Relaxed structures from a DFT study of SO2 adsorbed on bare Ir(111)

They can include metastable forms and reference structures, such as a clean host or a free molecule. Learned potentials proposed many of the starting structures, and made any amorphous part.

A slab (Ir64O2S), relaxed in r2SCAN+rVV10 with the first 32 atoms held:
67
Lattice="10.8437 0 0 -5.4218 9.3909 0 0 0 24" pbc="T T F"
Ir 0 1.565 5
Ir 2.711 1.565 5
Ir 5.422 1.565 5
Ir 8.133 1.565 5
Ir -1.355 3.913 5
Ir 1.355 3.913 5
Ir 4.066 3.913 5
Ir 6.777 3.913 5
Ir -2.711 6.261 5
Ir 0 6.261 5
Ir 2.711 6.261 5
Ir 5.422 6.261 5
Ir -4.066 8.608 5
Ir -1.355 8.608 5
Ir 1.355 8.608 5
Ir 4.066 8.608 5
Ir 1.355 0.783 7.213
Ir 4.066 0.783 7.213
Ir 6.777 0.783 7.213
Ir 9.488 0.783 7.213
Ir 0 3.13 7.213
Ir 2.711 3.13 7.213
Ir 5.422 3.13 7.213
Ir 8.133 3.13 7.213
Ir -1.355 5.478 7.213
Ir 1.355 5.478 7.213
Ir 4.066 5.478 7.213
Ir 6.777 5.478 7.213
Ir -2.711 7.826 7.213
Ir 0 7.826 7.213
Ir 2.711 7.826 7.213
Ir 5.422 7.826 7.213
Ir -1.347 2.341 9.391
Ir 1.358 2.338 9.391
Ir 4.07 2.338 9.386
Ir 6.783 2.34 9.389
Ir -2.708 4.698 9.392
Ir 0.005 4.693 9.386
Ir 2.719 4.697 9.39
Ir 5.427 4.711 9.419
Ir -4.066 7.047 9.405
Ir -1.353 7.041 9.389
Ir 1.365 7.04 9.389
Ir 4.079 7.046 9.407
Ir -5.418 9.383 9.398
Ir -2.715 9.381 9.393
Ir 0.006 9.384 9.396
Ir 2.724 9.383 9.394
Ir 0.002 1.616 11.562
Ir 2.719 1.562 11.56
Ir 5.422 1.562 11.561
Ir 8.131 1.565 11.559
Ir -1.352 3.913 11.56
Ir 1.365 3.912 11.562
Ir 4.063 3.894 11.556
Ir 6.789 3.889 11.559
Ir -2.675 6.242 11.562
Ir 2.683 6.242 11.561
Ir 5.431 6.192 11.608
Ir 0.005 6.258 11.56
Ir -1.352 8.606 11.562
Ir 1.36 8.601 11.56
Ir -4.034 8.626 11.663
Ir 4.04 8.626 11.668
S 5.425 8.261 13.423
O 5.428 6.747 13.677
O 5.428 9.031 14.642

A slab (Ir64O2S), relaxed in r2SCAN+rVV10 with the first 32 atoms held:
67
Lattice="10.8437 0 0 -5.4218 9.3909 0 0 0 24" pbc="T T F"
Ir 0 1.565 5
Ir 2.711 1.565 5
Ir 5.422 1.565 5
Ir 8.133 1.565 5
Ir -1.355 3.913 5
Ir 1.355 3.913 5
Ir 4.066 3.913 5
Ir 6.777 3.913 5
Ir -2.711 6.261 5
Ir 0 6.261 5
Ir 2.711 6.261 5
Ir 5.422 6.261 5
Ir -4.066 8.608 5
Ir -1.355 8.608 5
Ir 1.355 8.608 5
Ir 4.066 8.608 5
Ir 1.355 0.783 7.213
Ir 4.066 0.783 7.213
Ir 6.777 0.783 7.213
Ir 9.488 0.783 7.213
Ir 0 3.13 7.213
Ir 2.711 3.13 7.213
Ir 5.422 3.13 7.213
Ir 8.133 3.13 7.213
Ir -1.355 5.478 7.213
Ir 1.355 5.478 7.213
Ir 4.066 5.478 7.213
Ir 6.777 5.478 7.213
Ir -2.711 7.826 7.213
Ir 0 7.826 7.213
Ir 2.711 7.826 7.213
Ir 5.422 7.826 7.213
Ir -1.346 2.35 9.388
Ir 6.785 2.345 9.386
Ir 1.362 2.364 9.414
Ir 4.07 2.351 9.39
Ir -2.699 4.694 9.39
Ir 0.023 4.702 9.446
Ir 2.715 4.699 9.401
Ir 5.425 4.696 9.387
Ir -1.335 7.033 9.417
Ir 1.363 7.038 9.4
Ir 4.059 7.03 9.401
Ir 6.778 7.038 9.392
Ir -2.709 9.386 9.381
Ir 0.008 9.385 9.389
Ir 2.717 9.383 9.387
Ir 5.424 9.383 9.387
Ir -0.007 1.545 11.557
Ir 2.722 1.543 11.556
Ir 5.426 1.564 11.559
Ir 8.14 1.566 11.562
Ir -1.383 3.892 11.564
Ir 1.376 3.865 11.609
Ir 4.11 3.895 11.551
Ir 6.787 3.909 11.561
Ir -2.731 6.257 11.558
Ir -0.029 6.29 11.612
Ir 5.425 6.258 11.562
Ir -4.067 8.607 11.561
Ir -1.364 8.624 11.555
Ir 1.362 8.648 11.551
Ir 4.068 8.608 11.561
Ir 2.709 6.258 11.692
O 1.648 4.232 13.652
O 0.415 6.359 13.652
S 1.852 5.77 13.777

A slab (Ir64O2S), relaxed in r2SCAN+rVV10 with the first 32 atoms held:
67
Lattice="10.8437 0 0 -5.4218 9.3909 0 0 0 24" pbc="T T F"
Ir 0 1.565 5
Ir 2.711 1.565 5
Ir 5.422 1.565 5
Ir 8.133 1.565 5
Ir -1.355 3.913 5
Ir 1.355 3.913 5
Ir 4.066 3.913 5
Ir 6.777 3.913 5
Ir -2.711 6.261 5
Ir 0 6.261 5
Ir 2.711 6.261 5
Ir 5.422 6.261 5
Ir -4.066 8.608 5
Ir -1.355 8.608 5
Ir 1.355 8.608 5
Ir 4.066 8.608 5
Ir 1.355 0.783 7.213
Ir 4.066 0.783 7.213
Ir 6.777 0.783 7.213
Ir 9.488 0.783 7.213
Ir 0 3.13 7.213
Ir 2.711 3.13 7.213
Ir 5.422 3.13 7.213
Ir 8.133 3.13 7.213
Ir -1.355 5.478 7.213
Ir 1.355 5.478 7.213
Ir 4.066 5.478 7.213
Ir 6.777 5.478 7.213
Ir -2.711 7.826 7.213
Ir 0 7.826 7.213
Ir 2.711 7.826 7.213
Ir 5.422 7.826 7.213
Ir 0.007 0.016 9.414
Ir 2.714 0.003 9.39
Ir 8.142 0.002 9.388
Ir 4.069 2.348 9.387
Ir 6.789 2.346 9.39
Ir -1.332 2.355 9.446
Ir 1.36 2.352 9.401
Ir -2.69 4.685 9.417
Ir 0.008 4.69 9.4
Ir 2.703 4.683 9.401
Ir 5.423 4.69 9.392
Ir -4.064 7.038 9.381
Ir -1.347 7.038 9.388
Ir 1.362 7.035 9.387
Ir 4.069 7.035 9.387
Ir 0.008 9.389 9.386
Ir 0.02 1.517 11.61
Ir 2.755 1.547 11.551
Ir 8.105 1.544 11.564
Ir 5.431 1.561 11.561
Ir -1.384 3.943 11.612
Ir 4.07 3.911 11.562
Ir 6.758 3.909 11.558
Ir -2.719 6.277 11.555
Ir 0.007 6.3 11.55
Ir 2.713 6.26 11.561
Ir 5.421 6.259 11.56
Ir -4.055 8.586 11.556
Ir -1.351 8.607 11.559
Ir 1.363 8.609 11.562
Ir 4.06 8.589 11.556
Ir 1.353 3.91 11.691
O 0.293 1.883 13.652
O -0.94 4.012 13.653
S 0.497 3.422 13.777

A slab (Ir64O2S), relaxed in rev-vdW-DF2 with the first 32 atoms held:
67
Lattice="10.9141 0 0 -5.4571 9.4519 0 0 0 24.156" pbc="T T F"
Ir 0 1.575 5.033
Ir 2.729 1.575 5.033
Ir 5.457 1.575 5.033
Ir 8.186 1.575 5.033
Ir -1.364 3.938 5.033
Ir 1.364 3.938 5.033
Ir 4.092 3.938 5.033
Ir 6.821 3.938 5.033
Ir -2.729 6.302 5.033
Ir 0 6.302 5.033
Ir 2.729 6.302 5.033
Ir 5.457 6.302 5.033
Ir -4.092 8.664 5.033
Ir -1.364 8.664 5.033
Ir 1.364 8.664 5.033
Ir 4.092 8.664 5.033
Ir 1.364 0.788 7.26
Ir 4.092 0.788 7.26
Ir 6.821 0.788 7.26
Ir 9.55 0.788 7.26
Ir 0 3.15 7.26
Ir 2.729 3.15 7.26
Ir 5.457 3.15 7.26
Ir 8.186 3.15 7.26
Ir -1.364 5.514 7.26
Ir 1.364 5.514 7.26
Ir 4.092 5.514 7.26
Ir 6.821 5.514 7.26
Ir -2.729 7.877 7.26
Ir 0 7.877 7.26
Ir 2.729 7.877 7.26
Ir 5.457 7.877 7.26
Ir 4.097 2.354 9.447
Ir 6.827 2.356 9.449
Ir 0.004 4.724 9.447
Ir -1.362 7.087 9.449
Ir 1.372 7.087 9.45
Ir -1.357 2.357 9.451
Ir 1.367 2.355 9.452
Ir -2.726 4.729 9.452
Ir 2.735 4.728 9.451
Ir 5.462 4.742 9.479
Ir -4.094 7.093 9.469
Ir 4.105 7.092 9.47
Ir -5.454 9.445 9.46
Ir -2.734 9.441 9.456
Ir 0.005 9.446 9.456
Ir 2.742 9.443 9.457
Ir 0.002 1.626 11.636
Ir 2.737 1.574 11.635
Ir 5.456 1.572 11.637
Ir 8.182 1.577 11.635
Ir -1.362 3.939 11.636
Ir 1.373 3.937 11.637
Ir 4.088 3.919 11.631
Ir 6.833 3.915 11.634
Ir -2.693 6.284 11.637
Ir 0.004 6.299 11.636
Ir 2.7 6.283 11.636
Ir -1.36 8.662 11.637
Ir 1.366 8.658 11.636
Ir 5.465 6.232 11.683
Ir -4.059 8.683 11.731
Ir 4.064 8.684 11.736
S 5.459 8.318 13.516
O 5.462 6.783 13.76
O 5.462 9.079 14.757

A slab (Ir64O2S), relaxed in vdW-DF2 with the first 32 atoms held:
67
Lattice="11.2731 0 0 -5.6365 9.7628 0 0 0 24.9504" pbc="T T F"
Ir 0 1.627 5.198
Ir 2.818 1.627 5.198
Ir 5.637 1.627 5.198
Ir 8.455 1.627 5.198
Ir -1.409 4.068 5.198
Ir 1.409 4.068 5.198
Ir 4.227 4.068 5.198
Ir 7.045 4.068 5.198
Ir -2.818 6.509 5.198
Ir 0 6.509 5.198
Ir 2.818 6.509 5.198
Ir 5.637 6.509 5.198
Ir -4.227 8.949 5.198
Ir -1.409 8.949 5.198
Ir 1.409 8.949 5.198
Ir 4.227 8.949 5.198
Ir 1.409 0.814 7.499
Ir 4.227 0.814 7.499
Ir 7.045 0.814 7.499
Ir 9.864 0.814 7.499
Ir 0 3.254 7.499
Ir 2.818 3.254 7.499
Ir 5.637 3.254 7.499
Ir 8.455 3.254 7.499
Ir -1.409 5.695 7.499
Ir 1.409 5.695 7.499
Ir 4.227 5.695 7.499
Ir 7.045 5.695 7.499
Ir -2.818 8.136 7.499
Ir 0 8.136 7.499
Ir 2.818 8.136 7.499
Ir 5.637 8.136 7.499
Ir 4.228 2.433 9.75
Ir -1.405 2.437 9.755
Ir 1.409 2.433 9.756
Ir 7.047 2.433 9.753
Ir -2.819 4.887 9.757
Ir 0.001 4.883 9.751
Ir 2.822 4.887 9.756
Ir 5.638 4.908 9.795
Ir -1.413 7.323 9.755
Ir 1.415 7.323 9.754
Ir 4.239 7.33 9.778
Ir 7.039 7.329 9.776
Ir -2.835 9.748 9.769
Ir 0 9.759 9.761
Ir 2.834 9.752 9.769
Ir 5.636 9.756 9.767
Ir 2.824 1.628 12.017
Ir 5.632 1.626 12.016
Ir 8.448 1.632 12.017
Ir -0.002 1.699 12.012
Ir 4.218 4.045 12.012
Ir 7.058 4.038 12.013
Ir -1.411 4.073 12.015
Ir 1.419 4.07 12.018
Ir -2.778 6.492 12.017
Ir 0.001 6.511 12.016
Ir 2.778 6.492 12.016
Ir -1.41 8.948 12.019
Ir 1.41 8.943 12.017
Ir 5.643 6.414 12.068
Ir -4.19 8.985 12.136
Ir 4.185 8.986 12.143
S 5.635 8.595 13.971
O 5.638 7.041 14.195
O 5.636 9.355 15.23
